Relaxed surfaces of Be2AlTe2Sb (Cmc21)

Miller indices refer to the conventional cell with roughly a = 12.3 Å, b = 7.1 Å, c = 6.8 Å. A slab's termination, or an adsorbate's site, needn't be the most stable one. Unless it was free, the lattice is the bulk crystal's, which may come from another functional.

A (100) slab (4 Al, 8 Be, 4 Sb and 8 Te atoms), relaxed in r2SCAN+rVV10:
24
Lattice="6.7629 0 0 0 7.0878 0 0 0 24.7594" pbc="T T F"
Te 0.922 2.378 7.027
Te 4.304 4.71 7.027
Be 3.174 2.728 7.712
Be 6.556 4.36 7.712
Al 0.044 1.194 9.235
Al 3.426 5.894 9.235
Sb 4.186 1.319 9.327
Sb 0.804 5.769 9.327
Te 0.956 2.422 11.444
Be 3.44 2.366 11.399
Be 0.058 4.722 11.399
Te 4.337 4.666 11.444
Te 4.337 1.122 13.315
Te 0.956 5.966 13.315
Be 0.058 1.178 13.36
Be 3.44 5.91 13.36
Sb 0.804 2.225 15.432
Sb 4.186 4.863 15.432
Al 3.426 2.35 15.525
Al 0.044 4.738 15.525
Be 6.556 0.816 17.048
Be 3.174 6.272 17.048
Te 4.304 1.166 17.733
Te 0.922 5.922 17.733

A (110) slab (4 Al, 8 Be, 4 Sb and 8 Te atoms), relaxed in r2SCAN+rVV10 with the first 8 atoms held:
24
Lattice="6.7629 0 0 0 7.0959 0 0 0 24.7741" pbc="T T F"
Al 6.752 0.575 11.315
Be 3.389 2.979 11.346
Te 0.909 3.084 11.33
Sb 4.136 0.678 11.494
Te 4.291 4.209 13.281
Be 0.007 4.142 13.364
Be 3.389 6.494 13.41
Te 0.909 6.427 13.494
Te 4.272 0.64 7.065
Te 0.874 2.971 7.214
Be 6.549 0.941 7.734
Be 3.125 2.585 7.796
Sb 0.758 6.39 9.14
Be 0.038 4.074 9.23
Te 4.297 4.048 9.293
Al 3.373 6.571 9.279
Sb 0.779 2.838 15.269
Te 4.293 0.481 15.447
Be 0.024 0.535 15.47
Al 3.396 3.028 15.552
Al 6.465 4.437 17.016
Be 3.165 6.137 17.013
Te 0.905 6.684 17.557
Sb 4.059 4.092 17.87

A (310) slab (6 Al, 12 Be, 6 Sb and 12 Te atoms), relaxed in r2SCAN+rVV10:
36
Lattice="6.7629 0 0 0 12.2811 0 0 0 22.7358" pbc="T T F"
Sb 0.648 11.096 6.848
Te 0.904 3.195 7.04
Te 0.898 7.153 7.204
Al 3.034 11.295 7.686
Be 3.124 3.121 7.767
Be 3.122 7.157 7.857
Al 0.128 0.977 8.275
Te 4.35 5.134 8.268
Be 0.155 9.188 8.322
Be 0.149 5.132 8.355
Sb 4.247 1.162 8.507
Te 4.356 9.123 8.457
Sb 0.805 4.951 10.687
Te 0.96 9.326 10.677
Be 3.453 1.014 10.835
Al 3.421 5.131 10.835
Be 3.44 9.243 10.794
Te 0.966 1.011 10.859
Be 0.058 3.029 11.942
Al 0.04 7.141 11.901
Be 0.072 11.258 11.901
Te 4.347 11.261 11.877
Sb 4.186 7.321 12.049
Te 4.341 2.946 12.059
Sb 0.865 11.11 14.229
Te 0.974 3.148 14.278
Be 3.536 3.084 14.414
Be 3.531 7.14 14.381
Te 0.969 7.138 14.468
Al 3.509 11.295 14.461
Be 6.504 5.115 14.879
Al 6.415 0.977 15.05
Be 6.506 9.151 14.969
Te 4.28 5.119 15.532
Te 4.286 9.077 15.696
Sb 4.03 1.176 15.888
